Computed properties of Nb4Ru (R-3m)

This crystal was built from Ti4Ru (R-3m; itself a constructed crystal) by replacing Ti by Zr, then replacing Zr by Nb.

Method
The geometry is from r2SCAN (VASP, 450 eV cutoff) under symmetry constraints. Values from PBEsol (VASP) and the machine-learned potential PET-OMAD-S follow a separate relaxation.

Computing times, on virtual CPUs of a shared Intel Xeon server
Method | k-points | One run
r2SCAN (VASP) | 10×10×10 | not given
r2SCAN (GPAW) | 10×10×10 | 2.9 min on 8 CPUs
PBEsol (VASP) | 10×10×10 | not given
MS-PBEl (VASP) | 10×10×10 | not given
revTPSS (VASP) | 10×10×10 | not given
PET-OMAD-S | n/a | under 1 s on 1 CPU
One run is the wall time to compute the 5-atom cell from scratch, at fixed geometry with those k-points, plus any analysis of its bands, orbitals and charges, which differs between methods.

The density of states is a broadened average over interpolated bands, and can be 20% or more from the value at the Fermi level itself.

Properties
Property | Method and value
Formation energy (eV/atom) | r2SCAN gives −0.211, PBEsol gives −0.179, PET-OMAD-S gives −0.154
Volume per atom (Å³) | r2SCAN gives 16.95, PBEsol gives 16.52, PET-OMAD-S gives 16.61
Bulk modulus (GPa) | PET-OMAD-S gives 188
Density of states within 0.4 eV of E_F (states/eV per atom) | r2SCAN gives 0.65, PBEsol gives 0.67

It has no band gap in r2SCAN, and the states at the Fermi level are mainly Nb d.

Stability
At 0 K, PET-OMAD-S finds no imaginary vibration in a supercell of 40 atoms.

Structure
Trigonal, R-3m (No. 166, hexagonal axes), with a = 4.588 Å, c = 13.942 Å
Nb 6c (0, 0, 0.1960), 6c (0, 0, 0.3978)
Ru 3a (0, 0, 0)